Relaxed structures from a DFT study of an O vacancy in a stack of amorphous HfO2 and amorphous SiO2 between TiN(001) electrodes with 1.7 more O per nm²

They can include metastable forms and reference structures, such as a clean host or a free molecule. Learned potentials proposed many of the starting structures, and made any amorphous part.

A periodic cell (Hf35N65O121Si24Ti65), relaxed in r2SCAN:
310
Lattice="10.79 0 0 0 10.79 0 -0.2897 2.055 31.5144" pbc="T T T"
N 6.36 0.25 0.038
N 5.512 4.379 0.02
N 0.541 7.686 0.004
N 8.836 9.369 0.027
N 2.223 10.188 0.038
N 3.91 1.907 0.054
N 8.034 2.704 0.104
Ti 3.462 3.977 0.15
N 9.677 5.241 0.072
Ti 0.978 5.659 0.137
Ti 5.093 6.453 0.147
N 7.162 6.84 0.075
Ti 2.623 8.105 0.144
N 4.657 8.512 0.064
Ti 4.291 10.589 0.081
Ti 5.94 2.293 0.167
Ti 6.393 0.226 2.143
N 8.454 0.651 2.098
Ti 10.528 1.062 2.076
N 1.791 1.48 2.084
Ti 3.84 1.87 2.135
N 5.958 2.303 2.13
Ti 8.089 2.713 2.118
N 10.107 3.141 2.085
Ti 1.351 3.502 2.13
N 3.455 3.967 2.123
N 7.61 4.79 2.105
Ti 9.645 5.216 2.121
N 0.955 5.631 2.107
Ti 3.031 6.045 2.126
N 5.12 6.462 2.123
Ti 7.225 6.888 2.122
N 9.262 7.298 2.09
Ti 0.495 7.738 2.135
N 2.611 8.129 2.118
N 6.787 8.951 2.089
Ti 8.852 9.373 2.107
N 0.13 9.791 2.071
Ti 2.185 10.238 2.114
N 4.291 10.61 2.12
Ti 5.576 4.389 2.164
Ti 4.721 8.554 2.155
N 10.519 1.074 4.235
Ti 5.955 2.3 4.223
N 8.03 2.725 4.248
N 1.376 3.555 4.23
Ti 3.447 3.974 4.224
N 5.538 4.387 4.242
N 9.68 5.219 4.229
Ti 0.974 5.644 4.208
Ti 5.111 6.466 4.219
N 7.201 6.876 4.244
N 0.55 7.719 4.226
Ti 2.622 8.127 4.233
N 4.714 8.541 4.245
Ti 6.798 8.963 4.232
N 8.859 9.371 4.219
Ti 0.136 9.796 4.25
Ti 4.29 10.62 4.244
N 6.375 11.023 4.244
Ti 8.445 0.659 4.293
Ti 1.8 1.482 4.295
N 3.866 1.898 4.258
Ti 10.095 3.136 4.277
Ti 7.618 4.795 4.271
N 3.041 6.052 4.25
Ti 9.271 7.294 4.269
N 2.21 10.209 4.258
N 5.948 2.31 6.346
Ti 1.353 3.57 6.341
N 3.448 3.984 6.328
Ti 5.538 4.397 6.316
Ti 9.678 5.227 6.322
N 0.966 5.648 6.349
N 5.128 6.469 6.327
Ti 0.558 7.726 6.322
N 2.641 8.135 6.344
Ti 4.733 8.54 6.33
Ti 8.873 9.366 6.33
Ti 6.377 11.01 6.346
N 8.445 0.655 6.376
Ti 10.522 1.064 6.372
N 1.792 1.492 6.383
Ti 3.866 1.914 6.414
Ti 8.014 2.738 6.389
N 10.087 3.145 6.39
N 7.609 4.802 6.368
Ti 3.065 6.06 6.396
Ti 7.188 6.875 6.387
N 9.278 7.295 6.378
N 6.8 8.957 6.391
N 0.145 9.792 6.378
Ti 2.214 10.204 6.407
N 4.296 10.616 6.37
Ti 8.42 0.622 8.439
Ti 1.743 1.545 8.438
Ti 5.927 2.323 8.427
Ti 10.099 3.203 8.442
Ti 3.433 4.008 8.376
N 5.515 4.398 8.368
N 9.69 5.217 8.412
Ti 0.916 5.672 8.44
Ti 5.154 6.483 8.399
N 0.568 7.726 8.434
Ti 2.65 8.135 8.42
N 4.759 8.558 8.404
N 8.885 9.366 8.412
Ti 4.363 10.552 8.385
N 3.849 1.9 8.539
N 1.344 3.603 8.45
Ti 7.6 4.76 8.452
N 3.06 6.064 8.529
N 7.22 6.877 8.544
Ti 9.334 7.289 8.463
Ti 6.833 9.017 8.542
Ti 0.116 9.737 8.463
N 6.364 11.022 8.472
N 10.522 1.079 8.552
N 8.011 2.723 8.608
N 2.259 10.208 8.703
O 2.894 8.057 10.444
O 5.83 2.46 10.472
O 7.572 4.748 10.497
O 5.188 6.437 10.53
O 9.233 7.094 10.54
O 0.193 9.878 10.483
O 8.514 11.46 10.488
O 1.665 1.89 10.594
O 3.121 4.006 10.57
O 1.011 5.793 10.571
O 7.144 8.888 10.605
Hf 3.85 2.08 10.687
O 10.084 3.032 10.684
Hf 3.257 6.096 10.687
Hf 7.179 6.775 10.73
Hf 7.77 2.747 10.931
Hf 2.156 9.782 11.042
Hf 10.591 0.986 11.092
O 3.962 10.827 11.222
Hf 1.021 3.926 11.396
Hf 10.48 7.062 12.038
Hf 7.908 10.135 12.03
O 1.382 8.175 12.399
O 6.826 1.143 12.475
O 1.316 11.083 12.503
O 10.496 5.04 12.637
O 2.645 5.512 12.632
O 9.437 1.104 12.722
O 3.878 2.148 12.741
O 9.376 8.815 12.742
O 7.974 3.478 12.848
O 7.16 6.666 12.842
O 6.116 9.518 12.939
O 5.106 4.473 13.154
Hf 4.932 11.197 13.203
O 1.419 3.136 13.427
Hf 6.855 4.845 13.82
Hf 2.329 7.177 13.85
O 4.181 7.712 13.829
Hf 3.396 3.921 13.963
Hf 8.057 1.765 14.1
O 10.476 6.985 14.193
Hf 6.135 7.923 14.182
Hf 1.838 1.073 14.295
O 3.359 10.393 14.285
O 8.23 10.418 14.406
Hf 10.631 4.764 14.634
Hf 9.825 9.004 14.755
O 5.964 11.654 14.939
O 1.79 5.503 15.042
O 0.212 10.75 15.004
O 3.526 2.109 15.093
O 9.679 2.956 15.055
O 6.779 3.253 15.19
O 6.078 6.179 15.228
O 1.744 8.405 15.383
O 8.56 5.208 15.495
O 8.012 8.143 15.478
O 4.21 4.288 15.815
O 5.528 9.105 15.784
Hf 3.539 9.242 16.116
O 8.198 1.476 16.244
O 1.279 2.053 16.211
Hf 5.116 2.317 16.269
Hf 7.142 10.337 16.263
O 3.487 7.07 16.512
Hf 10.262 1.153 16.554
O 10.334 7.937 16.698
Hf 8.209 3.521 16.794
O -0.05 5.367 16.759
Hf 1.413 6.848 16.817
Hf 5.015 5.761 16.866
Hf 8.647 6.744 16.906
O 9.197 10.139 16.945
O 3.139 10.912 16.975
O 6.223 3.959 17.518
O 6.084 11.618 17.525
O 9.89 2.818 17.732
O 6.742 6.817 17.703
Hf 2.245 1.631 17.979
O 4.105 2.602 18.114
O 0.519 11.113 18.12
O 1.501 8.513 18.174
O 7.018 9.393 18.164
O 8.676 5.007 18.276
Hf 10.326 9.26 18.402
O 4.161 9.027 18.507
Hf 0.073 4.346 18.6
O 1.621 5.831 18.63
O 4.49 6.267 18.764
O 9.155 7.508 18.987
O 7.532 2.202 19.142
O 1.497 3.154 19.071
Hf 5.765 7.988 19.061
Hf 5.811 3.153 19.325
Hf 7.048 11.06 19.325
Hf 2.551 9.249 19.701
O 9.03 10.397 19.949
O 2.745 11.394 19.876
Hf 2.963 5.799 20.115
Hf 8.425 5.981 20.128
O 5.343 12.088 20.16
O 0.488 9.353 20.369
O 10.174 4.849 20.546
O 7.046 4.378 20.566
O 6.321 6.739 20.643
O 6.305 9.466 20.59
O 4.592 4.559 20.654
O 3.081 7.655 20.694
Si 3.926 11.789 20.913
Si 10.063 10.081 21.194
Si 5.903 5.296 21.31
O 1.751 5.145 21.564
O 4.136 10.333 21.637
O 3.743 2.233 21.942
Si 0.308 4.592 21.953
Si 5.684 9.887 22.016
O -0.126 11.345 21.97
O 8.422 6.263 22.051
O 0.321 3.022 22.297
O 9.385 9.085 22.279
O 6.513 11.189 22.521
O 5.795 5.229 22.903
Si 0.45 1.614 23.041
O 5.656 8.757 23.148
O 10.416 5.274 23.252
O 1.993 12.074 23.426
O 6.627 2.834 23.517
Si 8.955 5.931 23.526
Si 3.389 2.066 23.552
O 0.683 8.4 23.717
Si 9.863 8.66 23.785
Si 6.234 12.095 23.861
O 3.202 9.206 23.981
Si 6.47 4.345 24.105
O 4.627 11.995 24.158
O 9.11 7.336 24.297
O 7.94 4.971 24.353
Si 4.65 8.602 24.401
O 3.256 3.397 24.474
O 10.476 12.248 24.454
O 4.423 7.047 24.784
Si 1.816 8.905 24.766
O 9.567 9.839 24.835
O 7.088 11.479 25.042
O 5.511 4.294 25.411
O 1.272 10.264 25.433
Si -0.205 10.946 25.443
Si 3.951 4.029 25.836
O 5.177 9.286 25.774
O 2.131 7.773 25.895
Si 3.536 6.979 26.187
O 3.246 5.405 26.331
Si 7.144 11.54 26.669
O 10.246 11.336 26.939
O 7.86 2.161 26.979
O 3.771 3.109 27.14
O 7.842 10.155 27.137
O 5.612 11.687 27.185
Si 4.873 8.653 27.29
O 8.176 4.767 27.598
O 8.656 7.447 27.599
O 1.686 12.446 27.599
O 10.164 2.995 27.833
Si 8.561 3.228 27.985
O 6.268 8.364 28.038
Si 0.115 12.355 28.021
Si 7.857 8.817 28.08
O 4.13 9.802 28.208
Si 2.833 2.52 28.342
Si 8.512 6.082 28.527
Si 4.959 11.187 28.578
O 3.893 12.314 29.17
O 2.103 3.483 29.393
O 9.775 5.602 29.441
O 8.072 2.872 29.478
O 8.594 9.23 29.457
O -0.078 11.779 29.492
O 7.315 6.474 29.554
O 6.176 10.955 29.574
Ti 8.125 2.729 31.295
Ti 1.599 3.543 31.254
Ti 9.87 5.232 31.267
Ti 8.922 9.317 31.261
Ti -0.151 11.815 31.338
Ti 7.27 6.811 31.367
Ti 6.475 11.024 31.43
N 10.255 3.154 31.505
N 1.114 5.606 31.502
N 2.746 8.098 31.489

A periodic cell (Hf35N65O121Si24Ti65), relaxed in HSE06:
310
Lattice="10.79 0 0 0 10.79 0 -0.2897 2.055 31.5144" pbc="T T T"
N 10.536 1.103 0.036
N 1.402 3.543 0.034
N 0.531 7.698 0.05
N 6.344 0.253 0.061
N 3.889 1.914 0.071
N 8.027 2.726 0.137
N 5.508 4.395 0.052
N 9.667 5.257 0.115
N 7.158 6.827 0.132
N 4.636 8.52 0.102
N 8.835 9.379 0.056
N 2.224 10.215 0.098
Ti 4.296 10.582 0.126
Ti 5.923 2.276 0.212
Ti 3.442 4.009 0.187
Ti 1.003 5.676 0.182
Ti 5.04 6.471 0.189
Ti 2.607 8.089 0.184
N 8.438 0.663 2.119
Ti 10.535 1.057 2.113
N 1.784 1.493 2.11
Ti 3.83 1.877 2.146
Ti 8.085 2.721 2.126
N 10.098 3.151 2.089
N 3.447 3.973 2.143
N 7.603 4.788 2.118
N 0.943 5.637 2.127
Ti 3.03 6.047 2.11
N 5.113 6.472 2.143
Ti 7.213 6.882 2.126
N 9.258 7.31 2.102
N 2.597 8.14 2.134
N 6.777 8.964 2.091
N 0.116 9.798 2.075
Ti 2.174 10.272 2.145
N 4.289 10.617 2.139
Ti 6.379 0.261 2.165
N 5.949 2.314 2.154
Ti 1.333 3.481 2.168
Ti 5.596 4.4 2.197
Ti 9.601 5.234 2.155
Ti 0.482 7.771 2.18
Ti 4.731 8.562 2.188
Ti 8.827 9.366 2.153
N 10.509 1.087 4.236
Ti 5.937 2.274 4.196
N 8.021 2.741 4.244
N 1.371 3.559 4.222
Ti 3.433 4.008 4.222
N 5.519 4.398 4.245
N 9.672 5.22 4.22
Ti 1.003 5.665 4.209
Ti 5.062 6.491 4.199
N 7.191 6.881 4.238
N 0.532 7.729 4.216
Ti 2.588 8.106 4.249
N 4.7 8.549 4.246
Ti 6.808 9 4.228
N 8.854 9.381 4.218
Ti 0.101 9.798 4.249
N 6.367 11.024 4.246
Ti 8.388 0.687 4.329
Ti 1.824 1.5 4.321
N 3.85 1.911 4.265
Ti 10.09 3.16 4.286
Ti 7.587 4.778 4.295
N 3.04 6.063 4.26
Ti 9.288 7.273 4.295
N 2.199 10.222 4.254
Ti 4.322 10.628 4.258
Ti 10.535 1.057 6.344
N 5.939 2.317 6.335
Ti 1.329 3.549 6.303
N 3.44 3.996 6.309
Ti 5.557 4.428 6.282
Ti 9.634 5.245 6.274
N 0.96 5.659 6.339
N 5.116 6.48 6.301
Ti 0.565 7.759 6.271
N 2.637 8.146 6.333
Ti 4.73 8.534 6.294
Ti 8.859 9.356 6.292
Ti 6.361 11.016 6.33
N 8.435 0.661 6.362
N 1.785 1.512 6.37
Ti 3.842 1.942 6.421
Ti 8.005 2.759 6.395
N 10.072 3.155 6.388
N 7.601 4.813 6.364
Ti 3.108 6.058 6.416
Ti 7.14 6.869 6.391
N 9.266 7.299 6.377
N 6.793 8.971 6.388
N 0.132 9.797 6.384
Ti 2.2 10.248 6.368
N 4.286 10.624 6.355
Ti 3.43 4.032 8.344
N 5.502 4.412 8.338
Ti 4.392 10.558 8.338
Ti 8.371 0.657 8.396
Ti 1.753 1.555 8.395
Ti 5.908 2.299 8.406
Ti 10.105 3.249 8.4
N 1.341 3.608 8.418
Ti 7.574 4.739 8.414
N 9.679 5.219 8.383
Ti 0.923 5.684 8.395
Ti 5.127 6.518 8.375
Ti 9.359 7.261 8.42
N 0.56 7.746 8.406
Ti 2.604 8.14 8.378
N 4.754 8.568 8.364
N 8.884 9.373 8.377
Ti 0.053 9.735 8.438
N 10.528 1.084 8.518
N 3.838 1.91 8.516
N 3.046 6.085 8.5
N 7.215 6.886 8.51
Ti 6.845 9.051 8.523
N 6.355 11.035 8.462
N 8.007 2.736 8.59
N 2.26 10.223 8.656
O 5.825 2.463 10.435
O 2.876 8.078 10.39
O 0.195 9.887 10.426
O 8.505 11.469 10.445
O 3.109 4.023 10.542
O 7.558 4.76 10.454
O 1.01 5.798 10.531
O 5.177 6.465 10.502
O 9.228 7.101 10.494
O 1.658 1.901 10.552
O 10.087 3.046 10.641
Hf 3.247 6.114 10.639
O 7.141 8.904 10.551
Hf 3.839 2.096 10.652
Hf 7.165 6.783 10.678
Hf 7.76 2.763 10.887
Hf 10.58 0.998 11.024
Hf 2.158 9.806 10.998
O 3.955 10.848 11.19
Hf 1.02 3.933 11.359
Hf 10.477 7.077 11.991
Hf 7.902 10.148 11.995
O 6.829 1.148 12.448
O 1.381 8.181 12.353
O 1.297 11.097 12.452
O 10.52 5.063 12.606
O 2.685 5.55 12.608
O 9.426 1.103 12.666
O 3.901 2.165 12.705
O 9.365 8.822 12.705
O 7.963 3.49 12.806
O 7.14 6.684 12.807
O 6.111 9.525 12.902
O 5.112 4.48 13.129
Hf 4.949 11.227 13.171
O 1.451 3.143 13.373
Hf 6.852 4.865 13.786
Hf 2.31 7.186 13.817
Hf 3.408 3.929 13.937
O 4.146 7.811 13.928
Hf 8.08 1.782 14.056
O 10.486 7.007 14.147
Hf 1.822 1.102 14.247
Hf 6.155 7.947 14.176
O 3.339 10.43 14.218
O 8.222 10.424 14.383
Hf 10.621 4.829 14.615
Hf 9.811 9.017 14.719
O 5.961 11.677 14.92
O 9.692 3.009 15.006
O 1.792 5.527 15.016
O 0.188 10.764 14.963
O 3.527 2.126 15.06
O 6.8 3.274 15.152
O 6.061 6.194 15.191
O 8.024 8.142 15.448
O 1.731 8.398 15.363
O 8.572 5.25 15.466
O 4.23 4.299 15.797
O 5.566 9.137 15.765
Hf 3.558 9.239 15.957
O 8.231 1.499 16.18
O 1.301 1.995 16.195
Hf 5.13 2.345 16.243
Hf 7.152 10.382 16.266
Hf 10.276 1.142 16.55
O 3.502 7.114 16.536
Hf 8.239 3.553 16.722
O -0.039 5.396 16.745
O 10.334 7.966 16.689
Hf 1.427 6.88 16.83
Hf 5.02 5.781 16.857
Hf 8.655 6.768 16.912
O 9.181 10.163 16.969
O 3.168 10.834 16.951
O 6.251 3.937 17.5
O 6.141 11.676 17.524
O 9.888 2.824 17.683
O 6.734 6.823 17.667
Hf 2.285 1.563 17.96
O 4.121 2.57 18.081
O 0.527 11.085 18.105
O 8.692 5.011 18.243
O 1.479 8.47 18.23
O 7.001 9.406 18.163
Hf 10.325 9.263 18.421
Hf 0.098 4.324 18.57
O 1.653 5.782 18.605
O 4.187 9.022 18.67
O 4.506 6.253 18.768
O 1.496 3.099 19.003
O 9.138 7.495 18.974
Hf 5.791 7.979 19.079
O 7.553 2.162 19.231
Hf 5.842 3.111 19.304
Hf 7.056 11.039 19.355
Hf 2.548 9.193 19.76
O 2.745 11.362 19.888
O 9.031 10.377 19.98
Hf 2.976 5.748 20.108
Hf 8.444 5.947 20.119
O 5.334 12.061 20.162
O 0.467 9.334 20.389
O 7.069 4.358 20.545
O 10.19 4.818 20.522
O 4.623 4.521 20.637
O 6.345 6.707 20.637
O 6.34 9.447 20.63
O 3.013 7.575 20.741
Si 3.927 11.756 20.921
Si 10.061 10.063 21.225
Si 5.927 5.263 21.296
O 1.764 5.039 21.536
O 4.145 10.304 21.65
Si 0.307 4.551 21.938
O 3.74 2.192 21.957
O 8.441 6.238 22.038
Si 5.692 9.87 22.041
O -0.111 11.317 21.997
O 0.256 2.991 22.319
O 9.394 9.078 22.323
O 6.506 11.17 22.564
O 5.813 5.193 22.888
Si 0.434 1.596 23.071
O 10.437 5.271 23.227
O 5.652 8.743 23.173
O 6.637 2.811 23.543
Si 8.972 5.911 23.513
O 1.979 12.1 23.463
Si 3.39 2.061 23.569
O 0.689 8.378 23.759
Si 9.872 8.638 23.822
Si 6.23 12.081 23.897
O 3.201 9.19 24.015
Si 6.483 4.327 24.105
O 4.623 11.993 24.183
O 7.956 4.949 24.337
O 9.119 7.305 24.301
Si 4.65 8.589 24.426
O 3.273 3.396 24.486
O 10.463 12.205 24.481
O 4.427 7.037 24.808
Si 1.821 8.884 24.803
O 9.578 9.798 24.891
O 7.08 11.48 25.089
O 5.524 4.291 25.412
O 1.279 10.243 25.467
Si -0.199 10.918 25.482
Si 3.966 4.022 25.848
O 5.178 9.271 25.797
O 2.143 7.757 25.932
Si 3.551 6.969 26.213
O 3.273 5.395 26.36
Si 7.147 11.535 26.714
O 7.856 2.156 27.034
O 10.263 11.323 26.977
O 3.773 3.102 27.152
O 7.851 10.158 27.191
O 5.62 11.671 27.233
Si 4.883 8.643 27.312
O 1.685 12.448 27.632
O 8.193 4.767 27.653
O 8.675 7.447 27.659
O 10.159 2.98 27.876
Si 8.561 3.224 28.034
O 6.28 8.352 28.052
Si 7.862 8.813 28.125
Si 0.119 12.347 28.059
O 4.143 9.784 28.238
Si 2.841 2.517 28.361
Si 8.524 6.082 28.58
Si 4.956 11.171 28.616
O 3.889 12.304 29.188
O 2.114 3.476 29.419
O 8.07 2.881 29.526
O 9.774 5.608 29.511
O 8.582 9.224 29.513
O -0.064 11.784 29.539
O 7.317 6.478 29.594
O 6.157 10.945 29.63
Ti 8.11 2.737 31.333
Ti 1.64 3.556 31.267
Ti 9.871 5.235 31.327
Ti 8.937 9.303 31.3
Ti 7.24 6.802 31.387
Ti -0.199 11.83 31.372
N 2.74 8.108 31.466
Ti 6.486 11.072 31.466
